Relaxed structures: amorphous SiO2/HfO2 with an oxide layer of 75% Te and 25% Nb

Each slab has the added oxide between SiO2 below and HfO2 above. Learned potentials melted, quenched and relaxed it. DFT then relaxed only its middle, for up to 12 steps.

A slab (Hf24Nb2O113Si24Te6), relaxed in r2SCAN:
169
Lattice="10.5 0 0 0 10.5 0 0 0 30" pbc="T T F"
O 6.88 1.986 5.336
O 9.453 3.037 5.326
O 0.9 5.006 5.429
O 8.8 5.603 5.55
O 7.811 8.13 5.571
O 8.746 0.333 5.709
O 3.539 5.602 5.727
O 6.226 5.941 5.829
Si 8.409 1.913 5.912
Si 9.922 4.499 5.946
O 1.839 7.519 5.94
O 4.389 0.881 5.988
O 4.967 3.49 6.035
Si 2.026 5.938 6.193
Si 7.684 6.596 6.173
O 2.057 10.131 6.24
Si 5.539 1.998 6.259
Si 4.941 5.082 6.346
O 10.185 8.838 6.258
Si 8.664 9.329 6.319
Si 1.22 8.806 6.683
Si 3.386 0.126 7.03
O 8.416 2.32 7.483
O 10.035 4.465 7.575
O 3.985 9.291 7.716
O 5.978 1.661 7.805
O 1.813 5.718 7.794
O 7.998 6.759 7.787
O 8.048 9.364 7.839
O 4.933 5.23 7.949
O 3.024 1.074 8.273
O 1.264 8.725 8.304
O 1.68 3.224 8.372
Si 0.859 4.606 8.489
O 5.887 7.891 8.498
Si 7.259 2.281 8.598
Si 7.469 8.053 8.639
Si 4.512 8.521 9.017
Si 2.811 2.378 9.155
O 6.736 3.691 9.232
Si 5.256 4.383 9.277
O 4.155 3.217 9.413
O 3.577 7.305 9.485
O 9.803 9.778 9.559
O 7.864 1.308 9.752
Si 0.679 8.948 9.778
O 0.431 5.01 9.987
O 7.741 8.123 10.251
O 4.656 9.53 10.274
Si 9.086 0.469 10.419
O 2.381 1.926 10.639
O 5.082 5.372 10.56
O 0.564 7.552 10.609
O 1.614 9.943 10.638
O 10.31 1.453 10.808
Si 3.919 6.485 10.839
Si 0.955 6.059 11.115
O 2.553 5.768 11.233
Si 1.279 0.912 11.253
O 8.536 10.202 11.723
Si 7.724 8.793 11.769
Si 4.721 9.13 11.857
O 4.356 7.534 11.985
O 6.257 9.264 12.277
O 1.754 3.547 12.616
O 0.417 5.73 12.606
O 1.403 0.837 12.838
O 3.768 10.043 12.76
O 8.295 7.815 12.898
Te 3.557 3.155 13.003
O 9.611 3.584 13.167
Si 0.534 4.302 13.42
O 4.093 4.592 14.041
O 1.539 8.81 14.034
Nb 2.497 10.463 14.189
O 3.331 1.903 14.387
Te 8.046 3.57 14.382
O 8.091 5.399 14.784
Hf 8.407 7.565 14.867
O 0.942 4.076 14.976
O 2.522 6.554 14.97
O 10.398 6.879 15.055
Si 1.317 7.638 15.134
O 6.413 8.23 15.511
O 9.19 9.297 15.468
O 3.772 9.835 15.453
O 1.072 0.634 15.611
Te 4.162 5.941 15.696
O 9.112 2.836 15.767
O 6.383 3.452 15.796
O 6.048 0.528 16.183
Hf 0.609 2.542 16.245
Nb 5.305 9.262 16.54
Te 5.225 2.231 16.551
O 1.358 8.398 16.593
O 3.404 4.694 16.834
Hf 10.401 9.853 16.848
O 8.533 7.059 16.971
O 4.033 7.57 16.997
Te 9.804 5.564 17.15
O 2.286 2.275 17.486
O 0.412 3.861 17.833
O 10.225 1.281 17.907
O 0.876 6.365 18.2
O 3.92 9.943 18.154
O 5.959 2.28 18.27
O 6.354 9.123 18.257
O 9.249 9.168 18.357
O 6.251 6.31 18.527
Hf 2.632 7.922 18.524
Hf 2.312 4.271 18.592
Hf 7.712 7.627 18.81
O 1.374 9.674 18.761
Hf 2.634 0.89 18.897
O 9.002 5.535 18.928
O 3.293 5.946 19.181
O 3.458 3.007 19.551
Te 9.949 2.038 19.729
O 3.955 8.126 20.018
Hf 5.266 9.691 20.005
Hf 5.112 6.233 20.074
Hf 10.255 9.353 20.095
Hf 5.293 2.499 20.162
Hf 0.014 6.138 20.175
O 1.104 1.193 20.332
O 9.095 0.544 20.365
O 3.937 0.733 20.366
O 1.164 4.496 20.433
O 9.112 7.709 20.376
O 1.21 7.779 20.48
O 6.425 0.831 20.603
O 6.01 4.368 20.568
O 6.441 7.894 20.578
O 5.224 2.601 22.229
O 10.473 2.596 22.221
O 5.224 6.101 22.228
O 10.472 6.1 22.221
O 5.225 9.604 22.229
O 10.474 9.601 22.225
O 2.504 2.603 22.416
O 7.753 2.604 22.423
O 2.503 6.101 22.421
O 7.753 6.105 22.428
O 2.505 9.6 22.42
O 7.754 9.606 22.423
Hf 1.389 0.851 22.702
Hf 6.638 0.854 22.712
Hf 1.391 4.35 22.703
Hf 6.641 4.353 22.713
Hf 1.391 7.851 22.705
Hf 6.642 7.855 22.711
Hf 3.975 2.601 23.812
Hf 9.229 2.601 23.81
Hf 3.977 6.1 23.813
Hf 9.231 6.101 23.813
Hf 3.977 9.601 23.812
Hf 9.228 9.603 23.812
O 0.026 0.852 24.181
O 2.832 0.853 24.228
O 5.274 0.851 24.189
O 8.083 0.854 24.237
O 0.027 4.349 24.178
O 2.832 4.351 24.233
O 5.275 4.352 24.188
O 8.085 4.352 24.239
O 0.027 7.846 24.181
O 2.832 7.852 24.234
O 5.275 7.851 24.184
O 8.085 7.857 24.238

A slab (Hf24Nb2O113Si24Te6), relaxed in r2SCAN:
169
Lattice="10.5 0 0 0 10.5 0 0 0 31" pbc="T T F"
O 8.882 0.385 5.492
O 0.942 1.291 5.586
O 3.593 0.827 5.719
O 0.524 9.231 5.715
O 6.196 0.616 5.805
O 0.556 6.672 5.947
Si 10.387 0.167 6.072
O 2.601 3.229 6.228
Si 7.65 1.052 6.338
Si 2.325 1.642 6.328
O 7.774 2.646 6.285
O 9.667 4.363 6.443
O 2.803 8.039 6.451
O 5.389 7.23 6.634
Si 1.197 8.036 6.567
Si 4.857 0.524 6.703
O 7.023 5.058 6.708
O 4.294 5.002 7.039
Si 0.125 5.529 7.013
Si 8.195 3.984 7.064
Si 5.708 5.776 7.296
Si 4.173 8.086 7.312
Si 2.924 4.26 7.443
O 4.696 9.592 7.404
O 10.269 0.291 7.683
O 1.544 5.079 7.673
O 7.701 0.554 7.89
O 2.305 1.253 7.931
O 4.858 1.587 7.961
O 9.619 6.216 8.107
O 0.794 8.129 8.165
O 8.791 8.791 8.587
Si 8.999 10.402 8.592
O 8.339 3.732 8.661
Si 3.509 1.893 8.838
O 3.242 3.494 8.848
O 3.883 7.493 8.806
Si 9.894 7.629 8.843
O 5.988 5.991 8.884
Si 4.984 6.869 9.837
O 9.26 0.531 10.068
Si 8.592 3.746 10.231
O 3.482 1.225 10.282
O 9.916 7.282 10.424
O 10.166 3.449 10.561
O 5.628 8.099 10.684
O 6.934 10.409 10.78
O 7.702 2.539 10.869
O 8.248 5.203 10.858
O 4.327 5.792 10.852
Si 8.1 0.978 11.117
O 2.075 4.367 11.248
Si 9.271 6.292 11.54
O 2.402 9.538 11.509
Si 3.311 0.351 11.624
O 2.162 6.998 11.627
Si 5.984 9.397 11.609
Si 2.97 5.62 11.723
Si 0.582 4.025 11.769
O 4.768 10.343 12.074
O 10.395 5.394 12.295
O 8.484 7.143 12.618
Si 2.195 8.31 12.584
O 8.482 0.836 12.68
O 2.724 1.34 12.753
O 0.645 2.969 12.983
O 6.66 8.901 12.971
O 3.397 5.323 13.277
O 0.843 8.534 13.375
O 3.469 8.15 13.636
Si 1.488 1.766 13.698
Si 7.86 8.131 13.724
O 0.364 0.635 13.968
Te 5.443 3.017 14.149
Te 4.74 6.475 14.115
O 7.312 3.088 14.155
Te 8.795 1.558 14.424
O 8.906 9.112 14.424
O 7.183 7.22 14.907
O 2.175 2.389 15.036
O 5.307 4.675 14.993
Hf 0.294 9.276 15.145
O 7.328 0.688 15.156
O 2.344 10.275 15.56
O 4.999 1.967 15.705
O 1.715 7.752 15.701
O 5.144 9.302 15.682
O 4.133 6.813 15.82
Nb 3.363 8.765 16.055
O 9.826 0.56 16.275
O 9.805 7.475 16.342
Hf 6.059 0.25 16.616
Nb 2.963 1.768 16.678
Hf 7.976 7.412 16.712
Te 9.478 4.038 17.208
O 0.427 5.146 17.164
O 8.043 5.313 17.166
O 7.421 9.283 17.289
O 0.536 9.239 17.417
O 3.249 3.388 17.481
O 4.066 0.448 17.554
Hf 1.06 7.137 17.561
O 1.393 1.525 17.731
O 2.954 8.468 17.874
Te 10.455 0.341 18.119
O 6.654 0.863 18.545
O 2.352 6.076 18.768
O 5.288 6.11 18.813
Hf 3.801 4.689 18.927
O 7.784 7.258 18.901
O 9.33 3.552 19.016
O 5.403 3.501 19.255
Te 6.956 5.485 19.338
O 0.12 7.129 19.324
O 5.324 8.907 19.344
Hf 7.148 9.504 19.371
Hf 3.476 9.54 19.609
O 1.384 10.135 19.755
Hf 5.815 1.795 20.176
O 9.07 9.311 20.301
O 4.008 0.846 20.511
Hf 1.633 6.35 20.74
O 3.08 4.714 20.781
Hf 9.267 7.396 20.805
O 3.049 8.034 20.869
O 7.417 2.782 21.043
O -0.001 5.123 21.05
O 10.417 1.608 21.097
Hf 9.472 3.329 21.105
O 7.358 6.285 21.09
O 6.695 10.492 21.061
Hf 0.355 10.158 21.447
O 0.433 7.987 21.685
O 4.945 2.773 22.029
O 4.885 6.266 22.215
O 4.649 9.742 22.501
O 8.268 8.063 22.64
O 8.396 4.386 22.657
O 2.061 10.201 22.652
O 8.315 0.989 22.776
Hf 3.825 1.084 22.767
O 2.524 2.813 22.849
Hf 3.826 4.496 22.761
O 2.385 6.244 22.768
Hf 3.908 7.933 22.795
Hf 6.769 2.819 23.066
Hf 6.768 6.323 23.065
Hf 6.769 9.82 23.069
O 5.878 1.07 23.691
O 10.354 2.81 23.722
O 5.88 4.571 23.683
O 10.353 6.316 23.724
O 5.878 8.07 23.692
O 10.352 9.814 23.733
Hf 9.29 1.068 24.438
Hf 9.292 4.569 24.425
Hf 9.29 8.069 24.434
O 2.931 1.066 24.611
O 2.933 4.57 24.61
O 2.935 8.069 24.622
Hf 1.604 2.815 24.658
Hf 1.605 6.317 24.66
Hf 1.605 9.814 24.664
O 8.076 2.818 24.785
O 8.074 6.312 24.78
O 8.074 9.814 24.791
O 0.565 1.069 25.507
O 0.565 4.564 25.498
O 0.564 8.063 25.505

A slab (Hf24Nb2O113Si24Te6), relaxed in r2SCAN:
169
Lattice="10.5 0 0 0 10.5 0 0 0 30" pbc="T T F"
O 8.595 2.858 5.198
O 0.786 3.398 5.374
O 10.207 0.818 5.462
O 5.875 2.416 5.519
O 2.65 5.409 5.537
O 3.262 2.797 5.673
O 3.583 8.041 5.746
O 1.741 9.798 5.738
Si 10.053 2.413 5.8
O 4.184 0.282 5.958
Si 7.246 3.088 6.099
Si 2.167 3.931 6.078
Si 4.482 1.883 6.204
O 9.866 8.601 6.157
O 5.073 6.066 6.31
O 7.477 7.368 6.348
Si 3.209 9.513 6.334
Si 0.245 10.005 6.272
O 7.181 4.684 6.382
Si 3.532 6.531 6.35
Si 6.567 6.095 6.885
Si 8.673 8.107 7.181
O 10.048 2.59 7.41
O 7.49 2.323 7.508
O 2.063 4.099 7.712
O 4.572 2.184 7.793
O 2.935 6.519 7.871
O 3.147 9.309 7.936
O 0.291 10.341 7.863
O 8.343 9.506 7.975
Si 8.811 2.454 8.43
O 8.938 7.068 8.45
O 6.499 6.269 8.506
Si 2.335 5.307 8.783
Si 9.527 10.202 8.872
O 4.916 0.047 9.338
Si 4.873 1.666 9.272
O 9.014 1.153 9.354
O 8.8 3.755 9.351
Si 3.698 9.485 9.422
Si 7.674 6.805 9.5
O 0.969 5.708 9.571
O 6.291 2.177 9.859
O 3.402 4.976 9.976
O 4.297 8.168 10.166
O 7.338 8.22 10.223
O 9.966 9.393 10.17
O 3.74 2.163 10.313
O 2.487 10.021 10.354
O 7.823 5.686 10.674
Si 8.564 4.24 10.864
Si 0.556 5.798 11.15
O 7.253 0.254 11.412
Si 6.769 1.808 11.371
O 9.989 4.63 11.536
O 10.495 7.254 11.506
Si 3.37 5.156 11.601
Si 7.285 9.129 11.582
O 7.827 3.03 11.699
Si 10.144 8.813 11.669
Si 4.505 7.967 11.777
Si 3.894 2.192 11.942
O 1.875 5.58 12.046
Si 2.379 10.055 11.979
O 4.371 6.368 12.066
O 5.445 1.845 12.321
O 5.933 8.566 12.303
O 3.647 3.745 12.352
O 8.684 8.899 12.391
O 0.831 9.708 12.359
O 2.865 1.034 12.484
O 3.358 8.861 12.523
O 10.497 8.169 14.605
O 3.906 2.229 14.976
Te 9.682 6.687 15.439
Te 0.293 10.204 15.379
Te 4.832 0.326 15.477
O 4.357 5.078 15.501
O 2.157 10.066 15.451
O 6.4 1.341 15.688
Te 4.939 6.975 15.725
Te 3.103 3.664 15.861
O 8.094 7.552 15.999
O 5.846 9.09 16.003
O 3.257 7.571 16.254
O 0.168 1.181 16.769
O 8.844 3.273 16.883
O 0.304 9.173 16.958
O 10.479 6.43 17.066
O 8.021 10.429 17.055
O 4.164 0.137 17.239
Nb 7.423 2.112 17.212
O 6.237 3.476 17.408
O 5.632 6.897 17.442
Nb 7.359 8.79 17.353
Hf 2.418 9.053 17.4
O 3.55 3.221 17.556
Te 10.483 0.403 18.555
O 1.934 0.118 18.673
O 8.688 8.281 18.694
O 8.663 1.788 18.793
Hf 9.719 3.637 18.783
O 6.279 1.507 18.919
O 8.708 5.348 18.895
O 1.304 8.049 18.873
O 3.768 8.661 18.982
O 6.3 8.994 18.994
Hf 5.05 3.484 19.073
O 0.735 5.01 19.226
Hf 10.116 6.838 19.231
O 0.612 2.1 19.305
O 6.146 5.242 19.344
O 3.697 5.039 19.427
Hf 4.76 0.052 19.464
Hf 4.816 6.811 19.509
O 3.874 1.937 19.745
Hf 7.568 1.629 20.64
O 8.708 3.459 20.586
Hf 2.194 8.685 20.627
Hf 2.135 1.494 20.665
Hf 7.596 5.203 20.668
Hf 2.119 5.274 20.672
Hf 7.627 8.724 20.662
O 8.574 10.423 20.689
O 8.652 6.962 20.816
O 3.309 7.002 20.881
O 3.389 10.305 20.904
O 6.143 3.314 20.977
O 0.787 6.917 21.034
O 6.102 7.105 21.021
O 6.08 10.484 21.038
O 0.884 10.35 21.058
O 1.725 3.405 21.212
O 4.401 1.671 22.679
O 9.651 1.677 22.673
O 4.397 5.174 22.677
O 9.646 5.176 22.674
O 4.399 8.674 22.68
O 9.649 8.668 22.677
O 1.677 1.669 22.875
O 6.928 1.671 22.866
O 1.674 5.171 22.879
O 6.924 5.171 22.867
O 1.676 8.665 22.878
O 6.926 8.671 22.868
Hf 0.562 3.42 23.161
Hf 5.811 3.42 23.158
Hf 0.56 6.918 23.167
Hf 5.81 6.921 23.157
Hf 0.563 10.418 23.16
Hf 5.81 10.421 23.161
Hf 3.147 1.668 24.264
Hf 8.398 1.671 24.256
Hf 3.148 5.168 24.265
Hf 8.394 5.17 24.258
Hf 3.148 8.667 24.267
Hf 8.395 8.669 24.259
O 4.441 3.42 24.631
O 9.689 3.423 24.629
O 4.444 6.921 24.633
O 9.689 6.92 24.638
O 4.441 10.423 24.636
O 9.689 10.423 24.627
O 1.999 3.419 24.691
O 7.247 3.421 24.684
O 2.001 6.918 24.697
O 7.248 6.921 24.682
O 1.999 10.417 24.69
O 7.249 10.421 24.685

A slab (Hf24Nb2O113Si24Te6), relaxed in r2SCAN:
169
Lattice="10.5 0 0 0 10.5 0 0 0 30" pbc="T T F"
O 8.186 3.61 5.338
O 2.804 2.815 5.357
O 5.684 2.677 5.505
O 4.209 0.537 5.568
O 9.304 6.249 5.595
O 7.726 0.898 5.722
O 0.268 4.088 5.678
O 0.856 7.983 5.78
Si 4.201 2.12 5.93
Si 7.235 2.443 6.013
Si 9.264 4.665 6.012
O 8.827 8.846 6.021
O 6.186 9.282 6.001
O 3.549 8.567 6.088
Si 1.425 3.113 6.249
Si 9.853 7.605 6.331
Si 4.667 9.713 6.389
Si 7.643 9.903 6.414
O 0.707 1.694 6.643
Si 2.077 8.446 6.763
O 1.689 9.894 7.368
O 4.124 2.274 7.536
O 7.365 2.613 7.635
O 1.978 3.761 7.634
O 8.797 4.752 7.566
Si 0.971 0.713 7.925
O 2.145 7.383 7.996
O 10.065 7.369 7.957
O 4.688 10.034 7.977
O 7.71 10.076 8.025
Si 2.926 2.761 8.503
Si 7.881 3.848 8.553
O 10.11 0.345 8.688
O 1.993 1.491 8.933
Si 0.854 7.152 8.961
O 6.612 4.558 9.236
Si 8.718 10.214 9.27
O 3.675 3.56 9.633
Si 4.876 9.931 9.572
O 8.907 3.353 9.716
O 1.025 5.775 9.786
O 8.59 8.71 9.939
O 5.965 8.787 9.882
O 0.753 8.289 10.146
O 3.493 9.448 10.28
O 5.307 0.805 10.367
O 8.169 0.651 10.497
O 7.08 6.609 10.704
Si 7.223 8.209 10.683
Si 6.523 5.118 10.751
Si 3.801 3.853 11.189
Si 9.008 3.639 11.304
O 5.02 4.947 11.332
O 10.456 0.026 11.365
Si 1.12 5.394 11.374
Si 0.474 8.986 11.59
O 7.563 4.29 11.707
O 2.393 4.435 11.66
O 10.218 4.622 11.675
Si 9.092 0.749 11.854
Si 5.037 1.187 11.945
Si 3.373 9.243 11.89
O 4.08 2.495 11.978
O 9.259 2.316 12.185
O 3.941 7.759 12.222
O 7.229 8.654 12.227
O 1.855 9.279 12.383
O 1.279 6.57 12.452
O 9.811 8.309 12.517
O 4.258 10.413 12.595
O 6.323 1.622 12.852
O 8.634 0.013 13.237
Si 8.46 8.875 13.277
Te 3.789 6.526 13.657
O 5.636 7.008 13.912
O 5.744 4.402 14.194
Te 7.04 5.786 14.305
Te 0.044 6.066 14.269
Nb 6.335 2.437 14.631
O 8.188 8.015 14.608
O 1.36 4.925 14.725
O 4.488 2.323 14.941
O 0.687 7.829 14.923
O 3.377 7.687 15.059
O 7.729 3.519 15.516
O 6.683 1.033 15.772
O 8.972 9.822 16.043
O 9.588 6.037 16.095
O 6.985 6.174 16.142
Te 1.852 8.01 16.419
Te 9.541 1.004 16.595
Te 3.734 2.616 16.718
Hf 8.539 7.987 16.823
O 1.938 6.255 17.025
O 5.245 3.667 17.213
O 4.417 0.987 17.281
Hf 7.778 4.581 17.295
O 6.578 8.578 17.371
Hf 6.199 0.085 17.617
O 0.144 7.987 17.646
O 0.353 0.411 17.785
O 8.227 1.374 17.905
O 9.694 3.829 17.889
Hf 0.157 5.674 17.942
O 8.732 6.26 18.414
O 6.364 5.795 18.53
O 4.359 9.298 18.514
O 8.735 9.253 18.581
O 3.415 2.907 18.819
O 3.972 6.124 18.891
Hf 5.415 7.623 18.904
O 7.352 3.595 19.011
Hf 5.03 4.356 19.269
Hf 0.19 9.454 19.358
O 6.44 0.196 19.546
Hf 9.135 2.717 19.666
O 0.976 5.676 19.691
O 1.85 8.33 19.783
O 0.758 2.847 19.939
O 1.706 0.459 19.989
Hf 3.339 9.76 20.201
Hf 7.671 5.756 20.32
O 6.881 7.769 20.271
Nb 2.454 2.399 20.379
Hf 2.619 6.395 20.352
Hf 7.869 9.61 20.362
O 9.259 0.806 20.56
O 3.473 4.391 20.75
O 3.986 1.094 20.81
O 9.165 4.436 20.766
O 4.194 7.934 20.769
O 9.606 8.384 20.77
O 6.096 4.742 20.877
O 2.83 2.738 22.419
O 8.081 2.746 22.422
O 2.836 6.244 22.418
O 8.084 6.242 22.424
O 2.834 9.749 22.423
O 8.085 9.742 22.423
O 0.109 2.743 22.619
O 5.359 2.741 22.616
O 0.112 6.242 22.613
O 5.362 6.244 22.62
O 0.111 9.742 22.621
O 5.364 9.743 22.614
Hf 4.244 0.991 22.907
Hf 9.497 0.992 22.907
Hf 4.248 4.492 22.902
Hf 9.495 4.492 22.907
Hf 4.249 7.994 22.904
Hf 9.497 7.991 22.907
Hf 1.583 2.741 24.006
Hf 6.83 2.741 24.007
Hf 1.583 6.241 24.002
Hf 6.834 6.242 24.01
Hf 1.583 9.742 24.008
Hf 6.832 9.742 24.006
O 0.434 0.993 24.434
O 2.876 0.994 24.382
O 5.683 0.992 24.433
O 8.124 0.995 24.378
O 0.436 4.495 24.432
O 2.877 4.491 24.372
O 5.685 4.492 24.431
O 8.127 4.494 24.382
O 0.436 7.989 24.433
O 2.877 7.994 24.374
O 5.686 7.996 24.435
O 8.127 7.992 24.38

A slab (Hf24Nb2O113Si24Te6), relaxed in r2SCAN:
169
Lattice="10.5 0 0 0 10.5 0 0 0 30" pbc="T T F"
O 7.322 1.73 5.26
O 6.641 9.567 5.34
O 9.236 10.458 5.369
O 7.495 7.1 5.526
O 0.609 8.67 5.485
O 7.77 4.581 5.578
O 1.306 0.767 5.729
Si 7.697 0.242 5.812
O 10.034 6.24 5.792
O 4.83 7.526 5.928
O 2.22 6.694 5.986
Si 0.179 10.134 6.023
Si 6.352 8.117 6.072
O 3.028 2.708 6.199
Si 7.357 3.101 6.167
Si 8.454 5.959 6.168
O 4.219 4.967 6.288
Si 0.727 7.261 6.286
Si 3.73 6.478 6.552
O 5.844 3.1 6.784
Si 1.938 1.7 6.901
Si 4.263 3.494 6.955
O 8.655 2.882 7.095
O 7.672 0.173 7.447
O 0.671 2.4 7.702
O 6.643 8.289 7.655
O 0.143 10.117 7.654
O 8.443 6.073 7.801
O 0.541 7.594 7.886
O 2.887 0.908 7.987
O 3.634 6.554 8.15
Si 9.725 2.888 8.283
O 3.903 3.24 8.547
Si 7.491 9.409 8.456
Si 0.024 8.908 8.734
O 10.012 4.357 8.917
O 8.906 8.736 8.941
Si 3.573 1.698 9.239
Si 8.983 5.646 9.275
O 9.239 2.013 9.556
Si 3.574 6.712 9.746
O 7.003 10.302 9.722
O 4.588 0.546 9.951
O 7.517 5.859 10.034
O 0.777 9.172 10.089
O 4.948 6.022 10.219
O 3.292 8.312 10.152
O 2.406 2.063 10.3
O 9.915 6.275 10.486
O 5.962 8.285 10.478
O 2.469 5.931 10.624
Si 5.701 9.939 10.573
Si 6.296 6.69 10.742
Si 2.051 8.918 11.049
Si 9.343 2.322 11.143
O 9.556 3.871 11.501
Si 1.758 1.408 11.625
O 0.14 1.49 11.689
O 2.318 10.373 11.709
O 7.906 1.943 11.795
Si 9.952 5.389 11.878
Si 2.185 6.291 12.208
O 1.708 7.865 12.203
O 5.769 10.165 12.207
O 6.474 6.486 12.328
O 5.23 2.462 12.426
O 0.893 5.395 12.577
Si 6.781 2.525 12.84
O 2.409 2.214 12.892
O 8.912 5.928 12.983
O 3.381 6.102 13.238
O 7.156 4.015 13.312
Si 7.365 5.624 13.378
Te 3.938 1.409 13.713
Te 6.864 10.008 13.802
O 6.95 1.388 14.068
O 2.458 0.27 14.741
O 7.032 6.197 14.811
O 4.152 2.698 15.014
O 5.571 9.665 15.028
Te 3.321 5.354 15.198
O 1.719 6.342 15.487
O 0.562 8.873 15.712
O 4.543 6.622 15.813
Te 1.851 10.344 16.437
Te 0.305 7.18 16.495
Nb 6.377 6.383 16.634
O 6.11 4.474 16.763
O 5.937 1.252 16.85
Hf 4.893 2.882 16.943
O 8.072 7.253 16.902
O 3.145 9.065 16.952
O 3.284 4.413 17.105
Hf 5.125 10.009 17.234
O 3.408 1.085 17.299
O 8.564 1.425 17.418
O 5.887 8.16 17.468
Te 10.114 2.503 17.608
O 9.353 4.176 17.888
O 1.21 7.562 18.042
O 6.594 6.114 18.752
Hf 7.728 8.128 18.753
O 6.734 10.11 18.821
O 1.867 2.833 19.038
O 4.535 2.863 18.992
O 9.187 9.625 18.984
O 3.826 6.53 19.102
O 4.199 9.864 19.128
Hf 2.908 4.564 19.16
O 9.103 6.607 19.166
Hf 2.935 1.259 19.332
Hf 2.727 8.275 19.318
Nb 8.102 1.014 19.414
O 10.017 1.856 19.354
O 7.34 2.833 19.381
Hf 8.084 4.785 19.438
O 1.629 10.259 19.462
O 1.325 5.42 19.783
O 6.514 8.074 20.471
Hf 5.274 6.39 20.552
Hf 10.419 9.72 20.601
Hf 5.633 2.913 20.724
Hf 10.428 6.448 20.681
O 1.269 8.08 20.668
Hf 5.486 9.826 20.695
O 6.541 1.059 20.839
O 6.508 4.744 20.854
O 3.986 4.575 20.958
O 9.019 0.701 21.072
O 3.982 1.191 21.064
O 9.203 4.806 21.06
O 4.006 8.184 21.069
O 9.252 8.174 21.171
O 5.142 2.879 22.746
O 5.143 6.376 22.744
O 5.144 9.877 22.746
O 10.393 2.874 22.753
O 10.395 6.38 22.752
O 10.395 9.876 22.756
O 2.613 2.877 22.938
O 7.867 2.878 22.946
O 2.617 6.378 22.946
O 7.866 6.38 22.941
O 2.616 9.88 22.939
O 7.869 9.877 22.946
Hf 3.732 1.129 23.225
Hf 8.984 1.128 23.238
Hf 3.73 4.627 23.227
Hf 8.98 4.63 23.231
Hf 3.733 8.129 23.226
Hf 8.985 8.128 23.237
Hf 1.146 2.876 24.336
Hf 6.394 2.877 24.332
Hf 1.146 6.377 24.336
Hf 6.393 6.377 24.331
Hf 1.151 9.877 24.337
Hf 6.396 9.876 24.332
O 5.1 1.13 24.699
O 10.352 1.129 24.713
O 5.096 4.628 24.703
O 10.349 4.632 24.704
O 5.101 8.129 24.7
O 10.354 8.127 24.711
O 2.296 1.128 24.755
O 7.541 1.127 24.759
O 2.291 4.623 24.756
O 7.539 4.63 24.755
O 2.297 8.131 24.755
O 7.543 8.125 24.759
